Relaxed crystal structures

NaNdS2 (R-3m), relaxed in r2SCAN:
{"group": "R-3m", "cell": {"a": 4.123, "c": 19.941}, "sites": [["Na", "3a", 0, 0, 0], ["Nd", "3b", 0, 0, 0.5], ["S", "6c", 0, 0, 0.2452]]}

NaRhS2 (R-3m), relaxed in r2SCAN:
{"group": "R-3m", "cell": {"a": 3.609, "c": 18.766}, "sites": [["Na", "3a", 0, 0, 0], ["Rh", "3b", 0, 0, 0.5], ["S", "6c", 0, 0, 0.2303]]}

NaIrS2 (P-3m1), relaxed in r2SCAN:
{"group": "P-3m1", "cell": {"a": 3.638, "c": 6.266}, "sites": [["Na", "1a", 0, 0, 0], ["Ir", "1b", 0, 0, 0.5], ["S", "2d", "1/3", "2/3", 0.3138]]}

NaIrS2 (P63/mmc), relaxed in r2SCAN:
{"group": "P6_3/mmc", "cell": {"a": 3.629, "c": 12.785}, "sites": [["Na", "2b", 0, 0, 0.25], ["Ir", "2a", 0, 0, 0], ["S", "4f", "1/3", "2/3", 0.0917]]}
